Relaxed structures from a DFT study of these cases:
- F in place of one Al atom in the top plane of the Al(111) surface
- F in place of one Al atom 2.4 Å below the Al(111) surface
- F in place of one Al atom 4.7 Å below the Al(111) surface

They can include metastable forms, forms that only their symmetry keeps from distorting, and reference structures, such as a clean host or a free molecule. Many lattices were held, and may come from another functional. Learned potentials proposed many of the starting structures, and made any amorphous part.

A slab (41 Al and 1 F atoms), relaxed in rev-vdW-DF2 with the first 14 atoms held:
42
Lattice="7.553 0 0 -3.7765 6.5411 0 0 0 25.2" pbc="T T F"
Al 4.316 0.623 5.5
Al -0.54 1.557 5.5
Al 2.158 2.492 5.5
Al 4.856 3.426 5.5
Al 0 4.361 5.5
Al 2.697 5.295 5.5
Al -2.158 6.23 5.5
Al 5.935 0.311 7.831
Al 1.079 1.246 7.831
Al 3.776 2.18 7.831
Al -1.079 3.115 7.831
Al 1.618 4.049 7.831
Al 4.316 4.984 7.831
Al -0.54 5.918 7.831
Al 0.003 0.001 10.148
Al 2.7 0.937 10.138
Al 3.239 3.727 10.148
Al -1.616 4.664 10.143
Al 1.074 5.601 10.14
Al 5.395 1.863 10.153
Al 0.542 2.804 10.15
Al -0.536 1.558 12.54
Al 2.166 2.476 12.546
Al 2.715 5.277 12.508
Al -2.137 6.233 12.529
Al 4.348 0.611 12.554
Al 4.871 3.424 12.564
Al -0.001 4.354 12.555
Al 1.65 4.06 14.847
Al 5.998 0.293 14.923
Al 1.043 1.232 14.923
Al 3.769 2.174 14.865
Al -1.078 3.078 14.949
Al 4.326 5.027 14.901
Al -0.529 5.921 14.87
Al 2.663 0.95 17.24
Al 5.338 1.701 17.228
Al 3.345 3.75 17.237
Al -1.619 4.751 17.191
Al 1.103 5.518 17.221
Al 0.605 2.786 17.256
F -0.67 1.819 18.28

A slab (41 Al and 1 F atoms), relaxed in rev-vdW-DF2 with the first 14 atoms held:
42
Lattice="7.553 0 0 -3.7765 6.5411 0 0 0 25.2" pbc="T T F"
Al 4.316 0.623 5.5
Al -0.54 1.557 5.5
Al 2.158 2.492 5.5
Al 4.856 3.426 5.5
Al 0 4.361 5.5
Al 2.697 5.295 5.5
Al -2.158 6.23 5.5
Al 5.935 0.311 7.831
Al 1.079 1.246 7.831
Al 3.776 2.18 7.831
Al -1.079 3.115 7.831
Al 1.618 4.049 7.831
Al 4.316 4.984 7.831
Al -0.54 5.918 7.831
Al 5.398 1.864 10.139
Al 0.551 2.8 10.122
Al 3.244 3.734 10.128
Al -1.607 4.669 10.149
Al 1.076 5.609 10.124
Al 3.771 6.524 10.138
Al 2.697 0.938 10.152
Al 4.319 0.594 12.548
Al -0.512 1.573 12.473
Al 4.867 3.412 12.504
Al 2.697 5.275 12.545
Al -2.175 6.234 12.476
Al 2.177 2.529 12.557
Al 0.012 4.345 12.551
Al 6.032 0.337 14.821
Al -0.683 5.861 14.834
Al 1.135 1.358 14.883
Al 3.827 2.14 14.891
Al -1.014 3.114 14.875
Al 4.23 4.93 14.867
F 1.12 5.437 15.638
Al 2.728 0.83 17.274
Al 5.436 1.755 17.312
Al 0.568 2.664 17.315
Al 3.293 3.609 17.255
Al -1.597 4.575 17.286
Al 3.799 6.434 17.276
Al 1.119 5.433 17.643

A slab (41 Al and 1 F atoms), relaxed in rev-vdW-DF2 with the first 14 atoms held:
42
Lattice="7.553 0 0 -3.7765 6.5411 0 0 0 25.2" pbc="T T F"
Al 4.316 0.623 5.5
Al -0.54 1.557 5.5
Al 2.158 2.492 5.5
Al 4.856 3.426 5.5
Al 0 4.361 5.5
Al 2.697 5.295 5.5
Al -2.158 6.23 5.5
Al 5.935 0.311 7.831
Al 1.079 1.246 7.831
Al 3.776 2.18 7.831
Al -1.079 3.115 7.831
Al 1.618 4.049 7.831
Al 4.316 4.984 7.831
Al -0.54 5.918 7.831
Al 7.541 0.003 10.146
Al 2.683 0.949 10.144
Al 5.377 1.871 10.135
Al 0.532 2.788 10.095
Al 3.243 3.744 10.131
Al -1.634 4.691 10.11
Al 1.077 5.627 10.099
Al 0.026 4.359 12.371
Al 2.134 2.518 12.534
Al -2.168 6.248 12.549
Al 4.278 0.615 12.57
Al -0.579 1.566 12.555
Al 4.863 3.441 12.558
Al 2.688 5.3 12.572
F 0.045 4.347 14.358
Al 0.981 1.334 14.941
Al 3.595 2.333 14.922
Al 4.25 5.047 14.931
Al 5.8 0.239 14.961
Al -1.242 2.976 15.004
Al -0.642 6.085 15.028
Al 3.054 3.837 17.247
Al 0.405 2.847 17.333
Al 7.408 0.045 17.384
Al 2.547 1.031 17.421
Al 5.245 1.913 17.417
Al -1.719 4.699 17.367
Al 0.922 5.646 17.358

A slab (41 Al and 1 F atoms), relaxed in rev-vdW-DF2 with the first 14 atoms held:
42
Lattice="7.553 0 0 -3.7765 6.5411 0 0 0 25.2" pbc="T T F"
Al 4.316 0.623 5.5
Al -0.54 1.557 5.5
Al 2.158 2.492 5.5
Al 4.856 3.426 5.5
Al 0 4.361 5.5
Al 2.697 5.295 5.5
Al -2.158 6.23 5.5
Al 5.935 0.311 7.831
Al 1.079 1.246 7.831
Al 3.776 2.18 7.831
Al -1.079 3.115 7.831
Al 1.618 4.049 7.831
Al 4.316 4.984 7.831
Al -0.54 5.918 7.831
Al 2.69 0.932 10.142
Al 5.381 1.866 10.139
Al 0.539 2.793 10.129
Al 3.238 3.739 10.132
Al -1.612 4.67 10.142
Al 1.068 5.603 10.141
Al 3.771 6.527 10.155
Al 4.304 0.613 12.544
Al -0.557 1.54 12.514
Al 2.173 2.528 12.535
Al 4.846 3.442 12.529
Al -2.155 6.212 12.511
Al 0.017 4.343 12.578
Al 2.676 5.288 12.603
Al 1.113 1.29 14.775
Al -1.105 3.061 14.832
Al 5.846 0.178 14.944
Al 3.736 2.239 14.898
Al 4.187 4.972 14.942
Al -0.551 5.827 14.911
Al 0.632 2.953 16.949
Al 0.186 0.23 17.151
Al 2.798 1.065 17.304
Al 5.476 1.922 17.308
Al -1.591 4.735 17.325
Al 3.285 3.811 17.36
Al 1.053 5.676 17.39
F 2.355 4.956 18.628

A slab (41 Al and 1 F atoms), relaxed in rev-vdW-DF2 with the first 14 atoms held:
42
Lattice="7.553 0 0 -3.7765 6.5411 0 0 0 25.2" pbc="T T F"
Al 4.316 0.623 5.5
Al -0.54 1.557 5.5
Al 2.158 2.492 5.5
Al 4.856 3.426 5.5
Al 0 4.361 5.5
Al 2.697 5.295 5.5
Al -2.158 6.23 5.5
Al 5.935 0.311 7.831
Al 1.079 1.246 7.831
Al 3.776 2.18 7.831
Al -1.079 3.115 7.831
Al 1.618 4.049 7.831
Al 4.316 4.984 7.831
Al -0.54 5.918 7.831
Al 0.003 0.003 10.103
Al 0.539 2.803 10.084
Al 3.232 3.741 10.102
Al -1.617 4.67 10.103
Al 2.714 0.93 10.163
Al 5.383 1.863 10.162
Al 1.077 5.622 10.164
Al -0.548 1.569 12.481
Al 2.155 2.477 12.481
Al 4.83 3.414 12.465
Al 0.016 4.364 12.482
Al 2.701 5.327 12.468
Al -2.131 6.213 12.468
F 4.319 0.625 14.043
Al 6.103 0.304 14.828
Al 1.155 1.252 14.835
Al 3.708 2.33 14.827
Al -1.106 3.052 14.834
Al 1.583 4.111 14.83
Al -0.627 5.783 14.824
Al 4.32 4.987 14.864
Al 2.715 0.931 17.199
Al 5.39 1.862 17.197
Al 1.082 5.622 17.193
Al 0.002 0 17.302
Al 0.545 2.807 17.261
Al 3.243 3.737 17.295
Al -1.614 4.676 17.296

A slab (41 Al and 1 F atoms), relaxed in rev-vdW-DF2 with the first 14 atoms held:
42
Lattice="7.553 0 0 -3.7765 6.5411 0 0 0 25.2" pbc="T T F"
Al 4.316 0.623 5.5
Al -0.54 1.557 5.5
Al 2.158 2.492 5.5
Al 4.856 3.426 5.5
Al 0 4.361 5.5
Al 2.697 5.295 5.5
Al -2.158 6.23 5.5
Al 5.935 0.311 7.831
Al 1.079 1.246 7.831
Al 3.776 2.18 7.831
Al -1.079 3.115 7.831
Al 1.618 4.049 7.831
Al 4.316 4.984 7.831
Al -0.54 5.918 7.831
Al 2.546 0.947 10.135
Al 5.485 1.994 10.134
Al 0.54 2.801 10.098
Al 3.273 3.691 10.116
Al -1.596 4.727 10.114
Al 1.143 5.465 10.137
Al 3.719 6.531 10.115
F 4.318 0.623 10.951
Al -0.566 1.577 12.519
Al 2.151 2.456 12.519
Al 4.855 3.422 12.506
Al 0.035 4.372 12.521
Al 2.699 5.3 12.508
Al -2.149 6.228 12.507
Al 5.913 0.322 14.741
Al 3.787 2.152 14.737
Al -0.51 5.94 14.738
Al 1.079 1.236 14.823
Al -1.08 3.124 14.82
Al 1.635 4.049 14.821
Al 4.321 4.985 14.826
Al 2.693 0.923 17.174
Al 5.396 1.886 17.175
Al 0.547 2.806 17.2
Al 3.267 3.721 17.17
Al -1.608 4.702 17.17
Al 1.102 5.604 17.172
Al 3.755 6.533 17.173
